Relaxed structures from a DFT study of these cases:
- tetrakis(dimethylamido)hafnium adsorbed on a full inhibitor layer of butyltrihydroxysilane (bound by Si(nBu)(OH)3 + H* → SiC4H11O2* + H2O; 2.8 per nm²) on amorphous SiO2 with 4.1 OH per nm²
- the reaction O-H* + Hf(NMe2)4 → O-Hf(NMe2)3* + HNMe2 (Hf(NMe2)4 = tetrakis(dimethylamido)hafnium) at a full inhibitor layer of butyltrihydroxysilane (bound by Si(nBu)(OH)3 + H* → SiC4H11O2* + H2O; 2.8 per nm²) on amorphous SiO2 with 4.1 OH per nm²
- the reaction [C4H10O2Si]H* + Hf(NMe2)4 → [C4H10O2Si]Hf(NMe2)3* + HNMe2 (Hf(NMe2)4 = tetrakis(dimethylamido)hafnium) at a full inhibitor layer of butyltrihydroxysilane (bound by Si(nBu)(OH)3 + H* → SiC4H11O2* + H2O; 2.8 per nm²) on amorphous SiO2 with 4.1 OH per nm²
- tetrakis(dimethylamido)hafnium adsorbed on a full inhibitor layer of butyltrihydroxysilane (bound by Si(nBu)(OH)3 + H* → SiC4H11O2* + H2O; 2.8 per nm²), less one molecule per cell, on amorphous SiO2 with 4.1 OH per nm²
- the reaction O-H* + Hf(NMe2)4 → O-Hf(NMe2)3* + HNMe2 (Hf(NMe2)4 = tetrakis(dimethylamido)hafnium) at a full inhibitor layer of butyltrihydroxysilane (bound by Si(nBu)(OH)3 + H* → SiC4H11O2* + H2O; 2.8 per nm²), less one molecule per cell, on amorphous SiO2 with 4.1 OH per nm²
- the reaction [C4H10O2Si]H* + Hf(NMe2)4 → [C4H10O2Si]Hf(NMe2)3* + HNMe2 (Hf(NMe2)4 = tetrakis(dimethylamido)hafnium) at a full inhibitor layer of butyltrihydroxysilane (bound by Si(nBu)(OH)3 + H* → SiC4H11O2* + H2O; 2.8 per nm²), less one molecule per cell, on amorphous SiO2 with 4.1 OH per nm²

They can include metastable forms and reference structures, such as a clean host or a free molecule. Learned potentials proposed many of the starting structures, and made any amorphous part.

A slab (C18H59HfN3O66Si32), relaxed in r2SCAN+rVV10 with the first 34 atoms held:
179
Lattice="12.0481 0 0 -0.1842 12.0409 0 0 0 30" pbc="T T F"
H 6.495 8.504 6
H 1.397 2.37 6.221
H 5.891 4.253 6.189
H 11.44 11.547 6.236
O 0.269 11.591 6.618
O 0.771 2.226 6.933
O 8.161 3.645 7.092
H 10.633 4.226 7.212
Si 6.606 3.958 7.436
Si 6.571 8.685 7.449
Si 0.771 0.764 7.654
O 7.192 10.182 7.744
H 2.94 4.14 7.884
Si 9.444 3.98 8.027
O 5.941 2.668 8.148
O 7.549 7.546 8.092
O 5.076 8.57 8.086
O 2.237 0.405 8.21
O 6.488 5.182 8.481
O 9.145 0.083 8.704
O 11.695 0.874 8.784
O 9.067 5.368 8.81
O 3.884 10.753 8.875
O 9.703 2.679 8.951
Si 7.654 6.183 8.968
Si 7.948 10.878 9.001
Si 3.326 0.06 9.346
Si 10.2 1.178 9.301
Si 4.285 9.267 9.312
O 8.806 9.659 9.647
O 2.968 8.441 9.835
O 6.863 11.426 10.101
O 5.329 9.28 10.562
O 2.308 11.819 10.685
Si 3.024 4.313 9.326
O 3.042 5.906 9.465
O 4.478 1.161 9.662
Si 5.366 2.513 9.668
O 4.381 3.74 9.993
O 1.792 3.638 10.135
O 7.329 6.455 10.526
Si 2.857 7.026 10.586
O 6.545 2.63 10.801
O 10.33 1.078 10.9
Si 9.199 9.484 11.215
O 1.416 6.776 11.289
O 11.736 3.249 11.536
O 10.672 10.054 11.452
Si 1.306 3.331 11.648
O 4.137 7.039 11.594
O 9.025 7.975 11.738
Si 7.097 11.484 11.706
Si 10.48 2.321 11.922
O 9.061 3.162 11.857
Si 4.977 8.403 11.928
O 7.965 0.853 12.034
Si 7.599 2.418 12.016
Si 7.68 7.089 11.967
Si 2.017 0.315 12.133
O 8.162 10.351 12.114
O 2.002 1.954 12.178
O 0.311 11.885 12.323
O 6.425 7.98 12.509
O 1.672 4.573 12.655
Si 11.46 10.623 12.743
O 5.854 11.34 12.727
Si 1.146 6.128 12.762
O 4.001 9.266 12.877
O 7.993 5.969 13.068
O 0.354 9.392 13.179
O 2.759 11.623 13.234
O 10.754 1.804 13.415
O 11.689 6.14 13.358
O 7.1 2.745 13.521
H 9.338 3.872 13.684
O 1.92 7.188 13.742
O 10.404 11.207 13.853
Si 3.352 10.293 13.953
Si 1.131 8.517 14.309
H 7.866 10.177 14.363
Si 5.918 11.299 14.38
Si 10.325 0.66 14.48
H 1.589 2.519 14.64
O 9.293 4.273 14.562
Si 8.569 5.737 14.567
H 3.474 3.669 14.705
O 8.769 0.946 14.798
Si 7.404 1.845 14.869
H 3.193 5.418 14.919
Si 11.329 6.526 14.948
O 2.251 9.534 14.87
O 7.059 10.255 14.883
O 6.228 0.746 14.954
O 9.726 6.805 14.956
O 4.526 10.741 14.951
O 1.595 1.668 15.086
O -0.02 7.977 15.289
C 3.639 4.53 15.372
H 4.727 4.688 15.395
H 6.047 8.601 15.446
O 7.428 5.787 15.68
O 5.654 7.764 15.732
O 11.197 0.812 15.818
O 11.855 5.409 15.943
O 7.364 2.752 16.174
Si 0.575 1.438 16.338
H 9.692 3.841 16.265
N 3.104 4.3 16.709
Si 6.603 6.819 16.662
H 3.667 2.257 16.757
O 0.204 2.91 16.989
H 3.672 7.411 17.039
H 1.619 11.489 16.964
H 11.276 3.065 17.117
H 8.438 8.361 17.084
O 9.68 3.479 17.172
C 3.787 3.177 17.346
Hf 1.281 5.031 17.331
H 2.683 8.827 17.344
H 4.866 3.357 17.433
H 4.781 5.597 17.395
C 1.37 0.286 17.526
Si 8.198 2.851 17.592
O 5.688 5.858 17.623
N 1.722 6.983 17.677
C 2.904 7.809 17.697
C 7.758 7.789 17.728
H 9.216 0.65 17.796
H 0.376 8.615 17.803
H 2.226 0.818 17.958
H 7.507 0.624 18.179
H 9.227 6.268 18.212
H 11.737 7.052 18.242
H 11.577 11.127 18.235
H 3.387 3.009 18.348
H 6.778 4.489 18.28
C 0.6 7.659 18.299
H 7.151 8.534 18.259
C 8.436 1.184 18.353
O 7.368 3.787 18.608
C 8.561 6.964 18.74
H 3.328 7.908 18.711
C 0.292 11.796 18.652
H 11.977 0.58 19.127
H 10.078 8.443 19.117
H 11.461 3.119 19.246
H 1.662 10.251 19.232
N 1.02 4.486 19.295
H 7.886 6.335 19.329
H 0.782 7.864 19.366
C 9.384 7.822 19.695
C 1.097 11.055 19.715
C 8.751 1.165 19.853
C 0.126 3.55 19.945
H 2.532 5.853 19.854
H 9.502 11.272 19.888
H 9.686 1.705 20.051
H 1.842 11.742 20.133
H 10.814 6.275 20.216
H 8.716 8.52 20.213
H 7.772 11.235 20.159
C 1.832 5.149 20.307
H 7.971 1.708 20.396
H 0.68 2.722 20.418
H 11.524 9.808 20.433
C 8.686 11.79 20.404
H 11.598 4.041 20.743
C 10.144 6.982 20.713
C 0.233 10.488 20.83
H 2.417 4.415 20.881
H 1.211 5.702 21.029
H 9.453 6.401 21.328
H 10.749 7.6 21.38
H 11.758 11.284 21.364
H 0.829 9.934 21.558
C 8.918 11.76 21.908
H 9.987 0.301 22.179
H 9.066 10.742 22.273
H 8.253 0.149 22.443

A slab (C20H66HfN4O66Si32), relaxed in r2SCAN+rVV10 with the first 34 atoms held:
189
Lattice="12.0481 0 0 -0.1842 12.0409 0 0 0 30" pbc="T T F"
H 6.495 8.504 6
H 1.397 2.37 6.221
H 5.891 4.253 6.189
H 11.44 11.547 6.236
O 0.269 11.591 6.618
O 0.771 2.226 6.933
O 8.161 3.645 7.092
H 10.633 4.226 7.212
Si 6.606 3.958 7.436
Si 6.571 8.685 7.449
Si 0.771 0.764 7.654
O 7.192 10.182 7.744
H 2.94 4.14 7.884
Si 9.444 3.98 8.027
O 5.941 2.668 8.148
O 7.549 7.546 8.092
O 5.076 8.57 8.086
O 2.237 0.405 8.21
O 6.488 5.182 8.481
O 9.145 0.083 8.704
O 11.695 0.874 8.784
O 9.067 5.368 8.81
O 3.884 10.753 8.875
O 9.703 2.679 8.951
Si 7.654 6.183 8.968
Si 7.948 10.878 9.001
Si 3.326 0.06 9.346
Si 10.2 1.178 9.301
Si 4.285 9.267 9.312
O 8.806 9.659 9.647
O 2.968 8.441 9.835
O 6.863 11.426 10.101
O 5.329 9.28 10.562
O 2.308 11.819 10.685
Si 3.012 4.298 9.335
O 3.013 5.894 9.489
O 4.478 1.162 9.662
Si 5.367 2.517 9.67
O 4.383 3.746 9.989
O 1.8 3.599 10.153
O 7.276 6.49 10.497
Si 2.841 7.028 10.594
O 6.543 2.645 10.803
O 10.336 1.077 10.9
Si 9.197 9.49 11.217
O 1.408 6.798 11.317
O 10.679 10.017 11.495
O 11.741 3.245 11.557
O 4.131 7.042 11.609
Si 1.312 3.304 11.675
O 9.01 7.976 11.714
Si 7.094 11.493 11.71
Si 10.482 2.316 11.931
O 9.066 3.162 11.852
Si 7.669 7.095 11.931
Si 4.982 8.414 11.924
O 7.954 0.866 12.025
Si 7.599 2.433 12.018
Si 2.008 0.286 12.142
O 8.164 10.361 12.109
O 1.988 1.917 12.196
O 0.325 11.801 12.34
O 6.412 7.959 12.525
O 1.698 4.568 12.644
O 5.857 11.345 12.742
Si 1.161 6.104 12.777
Si 11.443 10.581 12.802
O 8.015 5.92 12.947
O 4.013 9.251 12.897
O 2.761 11.597 13.247
O 0.268 9.321 13.316
O 10.75 1.783 13.415
H 4.682 5.921 13.426
O 11.7 6.117 13.378
O 7.112 2.764 13.529
H 9.293 3.917 13.67
O 1.947 7.148 13.763
O 10.402 11.2 13.898
Si 3.358 10.274 13.973
O 5.008 5.322 14.103
Si 1.14 8.447 14.369
Si 5.929 11.325 14.4
Si 10.313 0.667 14.5
O 9.256 4.319 14.548
Si 8.503 5.761 14.484
H 7.95 10.341 14.522
O 8.737 0.918 14.753
Si 7.419 1.855 14.868
Si 11.226 6.496 14.923
O 9.647 6.863 14.871
O 2.277 9.475 14.887
O 7.079 10.327 14.931
O 6.198 0.796 14.953
O 4.529 10.755 14.961
O 1.443 1.294 15.184
H 2.399 1.308 15.278
O 0.068 7.796 15.401
Si 5.613 5.827 15.528
O 7.254 5.924 15.461
H 5.397 8.242 15.601
O 11.075 0.855 15.881
O 11.553 5.313 15.97
H 3.877 7.474 16.026
H 10.875 4.629 16.133
O 7.431 2.755 16.196
C 4.96 7.42 16.18
H 5.644 3.79 16.428
Si 0.543 0.978 16.53
H 0.395 10.615 16.502
H 3.95 0.665 16.62
O 5.276 4.659 16.637
H 3.646 2.427 16.652
H 7.8 0 17.207
C 4.007 1.575 17.242
O 9.887 3.349 17.248
H 1.875 11.207 17.214
C 0.787 11.347 17.22
H 5.083 1.741 17.421
H 10.612 2.709 17.36
H 0.712 4.575 17.402
H 2.983 5.348 17.478
H 7.832 9.547 17.505
O 0.477 2.187 17.586
Si 8.319 3.023 17.584
H 1.767 6.656 17.554
H 9.473 0.223 17.654
C 5.291 7.604 17.668
H 6.374 7.533 17.82
H 5.32 9.756 17.771
H 6.856 4.68 17.939
H 9.523 9.751 17.946
H 3.732 9.049 17.987
C 8.457 0.195 18.064
C 2.181 5.784 18.075
O 7.726 4.384 18.239
H 4.855 6.779 18.24
C 4.791 8.922 18.248
N 1.13 4.779 18.31
H 0.05 8.914 18.284
C 8.504 9.736 18.345
N 3.272 1.445 18.473
C 0.233 11.03 18.609
H 11.201 11.224 18.637
C 8.103 1.548 18.688
H 11.692 6.253 18.68
H 3.524 11.442 18.788
H 7.054 1.545 19.015
H 2.598 6.099 19.031
H 8.432 8.891 19.033
H 1.563 9.396 19.029
C 0.483 9.587 19.035
C 8.165 11.057 19.025
Hf 1.825 2.723 19.136
C 0.039 5.339 19.134
H 11.275 4.615 19.208
C 3.795 0.376 19.291
H 4.917 3.288 19.311
H 0.675 11.71 19.346
H 7.15 11.018 19.436
H 4.862 0.525 19.526
H 8.687 1.712 19.601
H 10.977 1.995 19.592
C 4.967 8.972 19.76
H 4.85 4.974 19.85
H 8.834 11.227 19.878
H 6.013 8.821 20.035
C 4.58 3.937 20.12
H 0.419 5.568 20.129
H 3.253 0.308 20.239
H 4.385 8.181 20.244
H 4.645 9.926 20.181
N 3.158 3.78 20.345
C -0.093 9.275 20.408
H 10.873 9.433 20.421
C 11.348 1.747 20.588
N 0.725 1.993 20.678
H 0.096 8.241 20.705
H 11.105 0.689 20.776
H 5.163 3.69 21.022
H 2.886 5.695 21.249
H 0.345 9.925 21.171
H 10.787 2.346 21.322
C 2.742 4.617 21.448
H 1.687 4.457 21.686
C 1.238 1.604 21.976
H 2.301 1.836 22.053
H 1.103 0.525 22.151
H 3.32 4.397 22.36
H 0.714 2.129 22.789

A slab (C18H59HfN3O66Si32), relaxed in r2SCAN+rVV10 with the first 34 atoms held:
179
Lattice="12.0481 0 0 -0.1842 12.0409 0 0 0 30" pbc="T T F"
H 6.495 8.504 6
H 1.397 2.37 6.221
H 5.891 4.253 6.189
H 11.44 11.547 6.236
O 0.269 11.591 6.618
O 0.771 2.226 6.933
O 8.161 3.645 7.092
H 10.633 4.226 7.212
Si 6.606 3.958 7.436
Si 6.571 8.685 7.449
Si 0.771 0.764 7.654
O 7.192 10.182 7.744
H 2.94 4.14 7.884
Si 9.444 3.98 8.027
O 5.941 2.668 8.148
O 7.549 7.546 8.092
O 5.076 8.57 8.086
O 2.237 0.405 8.21
O 6.488 5.182 8.481
O 9.145 0.083 8.704
O 11.695 0.874 8.784
O 9.067 5.368 8.81
O 3.884 10.753 8.875
O 9.703 2.679 8.951
Si 7.654 6.183 8.968
Si 7.948 10.878 9.001
Si 3.326 0.06 9.346
Si 10.2 1.178 9.301
Si 4.285 9.267 9.312
O 8.806 9.659 9.647
O 2.968 8.441 9.835
O 6.863 11.426 10.101
O 5.329 9.28 10.562
O 2.308 11.819 10.685
Si 3.017 4.297 9.334
O 3.014 5.892 9.484
O 4.477 1.162 9.663
Si 5.37 2.515 9.671
O 4.388 3.746 9.991
O 1.807 3.593 10.152
O 7.289 6.479 10.504
Si 2.845 7.028 10.589
O 6.545 2.63 10.81
O 10.341 1.078 10.899
Si 9.202 9.481 11.213
O 1.406 6.796 11.305
O 10.689 10.006 11.479
O 11.745 3.253 11.554
O 4.128 7.044 11.6
Si 1.316 3.303 11.673
O 9.019 7.97 11.712
Si 7.101 11.488 11.709
Si 10.488 2.319 11.927
O 9.068 3.158 11.857
Si 7.674 7.091 11.939
Si 4.987 8.402 11.925
O 7.967 0.857 12.04
Si 7.603 2.423 12.024
Si 2.01 0.283 12.142
O 8.171 10.356 12.107
O 1.986 1.914 12.2
O 0.326 11.801 12.356
O 6.43 7.981 12.514
O 1.714 4.57 12.639
O 5.862 11.347 12.74
Si 1.162 6.104 12.763
Si 11.443 10.57 12.791
O 4.022 9.254 12.897
O 8.03 5.935 12.974
O 0.279 9.32 13.311
O 2.75 11.599 13.26
O 10.769 1.776 13.404
O 11.709 6.125 13.371
O 7.115 2.752 13.537
H 9.302 3.92 13.631
O 1.965 7.141 13.749
H 4.287 5.853 13.791
O 10.375 11.188 13.865
Si 3.37 10.276 13.972
O 5.147 5.54 14.082
Si 1.154 8.441 14.361
H 7.917 10.243 14.395
Si 5.943 11.317 14.397
Si 10.338 0.655 14.483
O 9.274 4.289 14.524
Si 8.539 5.74 14.498
O 8.789 0.969 14.812
Si 7.435 1.863 14.887
Si 11.265 6.475 14.936
O 9.682 6.831 14.905
O 2.287 9.47 14.885
O 7.107 10.323 14.909
O 6.237 0.777 14.972
O 4.537 10.764 14.96
O 1.44 1.866 15.298
H 2.363 2.084 15.438
O 0.09 7.795 15.398
O 7.308 5.88 15.509
Si 5.673 5.904 15.583
H 5.55 8.298 15.594
O 11.212 0.775 15.81
O 11.65 5.294 15.952
H 4 7.616 16.041
O 7.376 2.77 16.21
H 10.98 4.627 16.179
C 5.079 7.526 16.214
H 5.617 3.864 16.434
Si 0.567 1.22 16.526
H 1.122 10.956 16.513
O 5.259 4.732 16.668
H 7.873 11.975 17.173
O 9.781 3.437 17.262
C 1.197 11.762 17.253
H 10.534 2.832 17.419
H 2.274 11.936 17.378
H 8.163 9.522 17.493
Si 8.244 3.017 17.614
H 5.659 9.929 17.62
H 9.684 0.324 17.67
O 0.153 2.297 17.665
C 5.388 7.797 17.691
H 3.269 3.305 17.77
H 2.176 6.551 17.785
H 3.99 9.427 17.77
H 6.455 7.638 17.889
H 9.853 9.794 17.9
C 8.665 0.191 18.048
H 3.963 1.679 17.96
H 6.751 4.654 17.962
H 11.804 6.504 18.141
C 5.004 9.209 18.124
H 4.852 7.073 18.313
H 0.902 9.189 18.348
C 8.844 9.741 18.32
O 7.543 4.274 18.365
C 3.67 2.593 18.505
H 11.546 11.248 18.5
C 0.591 11.307 18.581
C 8.156 1.495 18.669
H 3.213 5.482 18.748
C 2.288 6.061 18.765
H 4.587 3.051 18.903
H 7.109 1.373 18.979
H 8.818 8.894 19.01
C 8.46 11.046 19.007
N 1.159 5.211 19.058
C 11.951 5.947 19.074
C 1.122 9.971 19.085
H 11.092 5.268 19.174
H 2.214 10.026 19.158
H 0.982 0.029 19.34
Hf 0.923 3.223 19.281
H 7.457 10.957 19.439
N 2.702 2.315 19.549
H 2.402 6.858 19.515
H 8.708 1.71 19.592
C 5.08 9.39 19.634
H 9.136 11.247 19.847
H 11.907 6.655 19.914
H 4.863 10.419 19.931
H 3.431 0.394 20.028
H 6.074 9.138 20.011
H 4.362 8.739 20.14
H 11.358 0.9 20.403
H 11.494 9.49 20.375
C 0.532 9.6 20.438
C 3.183 1.353 20.511
H 0.94 8.661 20.816
N 11.822 2.893 20.913
H 4.089 1.706 21.022
C 11.208 1.615 21.215
H 0.744 10.376 21.179
H 2.422 1.163 21.271
H 10.125 1.72 21.365
H 11.969 4.84 21.694
C 11.456 3.898 21.893
H 10.373 4.089 21.888
H 11.619 1.174 22.135
H 11.727 3.575 22.908

A slab (C20H66HfN4O66Si32), relaxed in r2SCAN+rVV10 with the first 34 atoms held:
189
Lattice="12.0481 0 0 -0.1842 12.0409 0 0 0 30" pbc="T T F"
H 6.495 8.504 6
H 1.397 2.37 6.221
H 5.891 4.253 6.189
H 11.44 11.547 6.236
O 0.269 11.591 6.618
O 0.771 2.226 6.933
O 8.161 3.645 7.092
H 10.633 4.226 7.212
Si 6.606 3.958 7.436
Si 6.571 8.685 7.449
Si 0.771 0.764 7.654
O 7.192 10.182 7.744
H 2.94 4.14 7.884
Si 9.444 3.98 8.027
O 5.941 2.668 8.148
O 7.549 7.546 8.092
O 5.076 8.57 8.086
O 2.237 0.405 8.21
O 6.488 5.182 8.481
O 9.145 0.083 8.704
O 11.695 0.874 8.784
O 9.067 5.368 8.81
O 3.884 10.753 8.875
O 9.703 2.679 8.951
Si 7.654 6.183 8.968
Si 7.948 10.878 9.001
Si 3.326 0.06 9.346
Si 10.2 1.178 9.301
Si 4.285 9.267 9.312
O 8.806 9.659 9.647
O 2.968 8.441 9.835
O 6.863 11.426 10.101
O 5.329 9.28 10.562
O 2.308 11.819 10.685
Si 3.007 4.299 9.327
O 3.019 5.895 9.45
O 4.469 1.164 9.66
Si 5.355 2.519 9.664
O 4.373 3.747 9.988
O 1.795 3.604 10.148
O 7.323 6.447 10.527
Si 2.86 7.021 10.565
O 6.509 2.636 10.809
O 10.321 1.091 10.902
Si 9.181 9.479 11.222
O 1.41 6.806 11.255
O 11.701 3.289 11.502
O 10.661 10.015 11.504
O 4.14 7.031 11.569
Si 1.269 3.326 11.659
O 9.002 7.973 11.748
Si 7.084 11.498 11.705
O 9.01 3.179 11.769
Si 10.43 2.377 11.89
Si 4.977 8.388 11.92
Si 7.574 2.45 12.019
Si 7.679 7.06 11.975
Si 1.98 0.292 12.122
O 7.914 0.876 12.07
O 8.156 10.367 12.108
O 1.933 1.926 12.197
O 0.301 11.809 12.345
O 6.414 7.943 12.524
O 1.642 4.592 12.628
Si 1.143 6.144 12.713
O 5.824 11.311 12.7
Si 11.393 10.61 12.813
O 3.983 9.251 12.867
O 8.043 5.921 13.049
O 11.654 6.245 13.247
O 2.709 11.623 13.272
O 10.742 1.863 13.376
O 0.192 9.363 13.391
O 7.039 2.826 13.512
H 5.564 4.56 13.625
O 1.914 7.187 13.714
Si 3.344 10.274 13.95
O 10.338 11.272 13.872
O 5.125 5.32 14.025
Si 1.117 8.462 14.371
H 7.909 10.303 14.37
Si 5.916 11.323 14.353
Si 10.291 0.752 14.457
H 10.203 4.108 14.586
Si 8.554 5.627 14.563
O 9.237 4.14 14.66
O 8.736 1.04 14.756
O 6.177 0.797 14.867
H 2.161 1.633 14.916
Si 7.357 1.912 14.875
Si 11.316 6.452 14.852
O 2.257 9.492 14.881
O 7.099 10.36 14.888
O 4.52 10.755 14.927
O 9.72 6.692 14.984
O 1.492 2.215 15.285
H 5.647 8.227 15.331
O 0.084 7.757 15.42
O 11.792 5.042 15.46
Si 5.663 5.798 15.487
O 7.303 5.715 15.565
H 4.042 7.581 15.646
O 11.197 0.934 15.762
C 5.098 7.492 15.928
O 7.27 2.741 16.215
H 4.434 4.105 16.28
H 11.946 4.625 16.322
Si 0.488 1.611 16.429
H 9.347 3.437 16.402
O 5.057 4.75 16.627
H 9.496 9.464 16.742
H 8.688 11.835 16.729
H 1.006 11.384 16.865
H 5.296 9.95 17.247
O -0.003 2.922 17.279
O 9.412 3.178 17.336
C 1.312 0.281 17.424
C 5.264 7.809 17.424
H 2.391 0.46 17.468
H 6.71 0.496 17.541
H 11.076 2.942 17.472
H 3.7 9.289 17.487
H 6.056 4.028 17.718
H 6.325 7.74 17.7
C 4.743 9.192 17.809
C 9.465 9.51 17.835
C 8.558 11.871 17.811
Si 7.916 2.623 17.861
H 7.393 10.079 17.936
H 4.745 7.05 18.021
C 7.583 0.782 18.14
H 4.841 2.101 18.145
H 9.688 0.216 18.206
H 9.322 8.49 18.202
H 10.445 9.853 18.178
C 8.356 10.444 18.304
O 6.668 3.653 18.396
H 11.716 0.006 18.807
C 0.759 0.106 18.841
H 4.172 0.668 18.927
H 3.228 2.164 18.885
C 4.249 1.765 18.995
H 0.939 10.035 18.99
H 7.272 0.628 19.182
C 4.856 9.469 19.301
H 0.959 1.013 19.424
H 8.504 5.038 19.391
H 8.293 10.439 19.4
H 10.11 4.32 19.486
H 4.553 10.491 19.543
H 5.886 9.347 19.647
C 1.153 10.941 19.57
H 2.244 11.031 19.6
N 8.503 2.936 19.714
H 10.387 1.965 19.792
C 9.097 4.274 19.899
H 4.229 8.788 19.882
H 9.014 0.969 20.312
C 9.426 1.976 20.325
N 4.836 2.167 20.257
H 4.078 6.318 20.318
H 6.428 7.185 20.476
Hf 6.445 3.384 20.585
H 3.75 4.667 20.866
H 9.167 4.513 20.97
N 5.766 5.246 21.014
H 11.563 10.688 20.966
C 0.603 10.799 20.982
C 4.349 5.557 21.065
H 3.98 0.541 21.312
C 4.035 1.641 21.349
H 3 2.014 21.299
H 7.627 6.19 21.318
C 6.563 6.429 21.263
H 9.621 2.248 21.367
H 1.019 9.93 21.494
H 0.836 11.683 21.58
H 7.051 0.72 21.791
H 4.061 5.952 22.051
H 6.286 6.902 22.218
H 4.454 1.931 22.314
N 6.967 2.717 22.453
C 7.21 1.311 22.699
H 8.234 1.113 23.051
H 6.525 0.917 23.465
H 6.922 4.544 23.478
C 7.123 3.488 23.667
H 8.139 3.4 24.083
H 6.428 3.15 24.451

A slab (C20H66HfN4O66Si32), relaxed in r2SCAN+rVV10 with the first 34 atoms held:
189
Lattice="12.0481 0 0 -0.1842 12.0409 0 0 0 30" pbc="T T F"
H 6.495 8.504 6
H 1.397 2.37 6.221
H 5.891 4.253 6.189
H 11.44 11.547 6.236
O 0.269 11.591 6.618
O 0.771 2.226 6.933
O 8.161 3.645 7.092
H 10.633 4.226 7.212
Si 6.606 3.958 7.436
Si 6.571 8.685 7.449
Si 0.771 0.764 7.654
O 7.192 10.182 7.744
H 2.94 4.14 7.884
Si 9.444 3.98 8.027
O 5.941 2.668 8.148
O 7.549 7.546 8.092
O 5.076 8.57 8.086
O 2.237 0.405 8.21
O 6.488 5.182 8.481
O 9.145 0.083 8.704
O 11.695 0.874 8.784
O 9.067 5.368 8.81
O 3.884 10.753 8.875
O 9.703 2.679 8.951
Si 7.654 6.183 8.968
Si 7.948 10.878 9.001
Si 3.326 0.06 9.346
Si 10.2 1.178 9.301
Si 4.285 9.267 9.312
O 8.806 9.659 9.647
O 2.968 8.441 9.835
O 6.863 11.426 10.101
O 5.329 9.28 10.562
O 2.308 11.819 10.685
Si 3.015 4.314 9.324
O 3.047 5.909 9.44
O 4.472 1.161 9.656
Si 5.354 2.516 9.662
O 4.371 3.742 9.988
O 1.786 3.654 10.147
O 7.336 6.449 10.527
Si 2.864 7.02 10.567
O 6.514 2.626 10.802
O 10.326 1.089 10.904
O 1.411 6.778 11.249
Si 9.187 9.496 11.221
O 11.704 3.29 11.5
O 10.654 10.069 11.505
O 4.136 7.033 11.581
Si 1.276 3.333 11.652
O 9.023 7.985 11.739
Si 7.079 11.497 11.706
O 9.008 3.182 11.771
Si 10.431 2.378 11.881
Si 4.983 8.389 11.92
Si 7.575 2.436 12.012
Si 7.701 7.069 11.968
Si 2.004 0.307 12.132
O 7.932 0.868 12.065
O 8.145 10.361 12.11
O 1.955 1.941 12.16
O 0.315 11.845 12.368
O 6.424 7.934 12.517
O 1.627 4.583 12.659
Si 1.134 6.143 12.718
O 5.821 11.326 12.702
Si 11.392 10.652 12.818
O 3.992 9.253 12.864
O 8.106 5.939 13.037
O 11.651 6.206 13.279
O 2.743 11.621 13.253
O 10.711 1.914 13.392
O 0.174 9.386 13.379
O 7.021 2.8 13.501
H 5.732 4.282 13.598
O 1.891 7.208 13.702
O 5.245 5.075 13.866
Si 3.356 10.281 13.947
O 10.337 11.319 13.877
H 10.002 3.926 14.217
H 7.913 10.3 14.305
Si 1.099 8.489 14.362
Si 5.92 11.313 14.359
Si 10.284 0.788 14.482
Si 8.552 5.634 14.566
O 9.184 4.126 14.685
O 8.731 1.076 14.793
O 6.179 0.78 14.892
Si 7.333 1.917 14.893
Si 11.329 6.447 14.885
H 4.075 7.518 14.928
O 2.251 9.506 14.865
O 7.123 10.355 14.853
O 4.538 10.719 14.94
H 1.092 3.382 14.955
O 9.733 6.656 15.04
O 1.339 2.481 15.195
H 5.711 8.112 15.179
Si 5.635 5.707 15.312
O 0.062 7.79 15.408
O 11.919 5.096 15.548
O 7.274 5.733 15.526
C 4.966 7.401 15.552
O 11.193 0.993 15.78
O 7.192 2.787 16.204
H 4.635 3.904 16.178
Si 0.463 1.784 16.385
H 9.325 3.391 16.371
H 11.833 4.701 16.43
H 1.577 11.799 16.425
O 5.019 4.724 16.504
H 8.857 9.477 16.762
H 8.418 11.934 16.869
H 3.071 6.202 17.014
C 4.621 7.706 17.022
H 2.479 7.854 16.991
C 1.508 0.499 17.195
H 4.668 8.787 17.191
O 9.351 3.161 17.314
O 11.953 2.961 17.38
C 3.239 7.2 17.431
H 2.462 0.932 17.513
H 10.976 2.945 17.535
H 6.397 0.765 17.627
H 6.048 4.237 17.656
H 5.374 7.266 17.688
H 6.673 10.339 17.659
C 8.606 9.406 17.823
Si 7.827 2.733 17.87
C 8.133 11.891 17.923
H 8.206 8.404 17.996
H 1.528 9.907 18.114
H 11.681 11.508 18.073
C 7.296 0.956 18.224
C 7.607 10.488 18.212
O 6.679 3.909 18.347
H 4.714 2.367 18.433
H 9.535 9.502 18.393
C 0.633 11.844 18.373
H 9.244 0.011 18.486
C 3.073 7.148 18.942
C 1.408 10.647 18.914
H 0.664 0.528 19.182
H 3.128 2.689 19.159
H 8.799 5.106 19.161
H 2.062 6.852 19.231
H 2.422 10.966 19.186
H 6.969 0.869 19.27
C 4.112 2.223 19.331
H 7.352 10.405 19.276
H 3.941 1.14 19.441
H 3.772 6.426 19.374
H 7.399 6.693 19.424
H 3.278 8.124 19.393
H 10.259 4.193 19.523
N 8.453 3.074 19.69
H 10.164 1.829 19.838
C 9.213 4.335 19.812
H 11.767 9.666 19.851
H 6.064 7.715 19.956
C 0.721 10.013 20.115
C 6.805 6.976 20.296
C 9.229 2.037 20.376
H 8.664 1.111 20.46
N 4.76 2.776 20.504
H 1.279 9.156 20.498
Hf 6.506 3.842 20.558
H 9.205 4.697 20.852
N 6.165 5.822 20.885
H 0.616 10.735 20.929
H 7.472 7.492 21.006
H 9.487 2.368 21.387
H 4.446 6.873 21.546
H 2.944 3.081 21.552
C 3.916 2.575 21.667
H 3.705 1.506 21.826
C 5.236 6.212 21.93
H 6.579 1.291 22.162
H 4.753 5.334 22.369
N 7.056 3.317 22.466
H 4.398 2.958 22.568
H 5.746 6.748 22.745
C 7.02 1.943 22.922
H 7.667 5.211 23.127
H 8.023 1.555 23.16
C 7.648 4.175 23.469
H 8.683 3.876 23.707
H 6.414 1.839 23.836
H 7.086 4.139 24.416
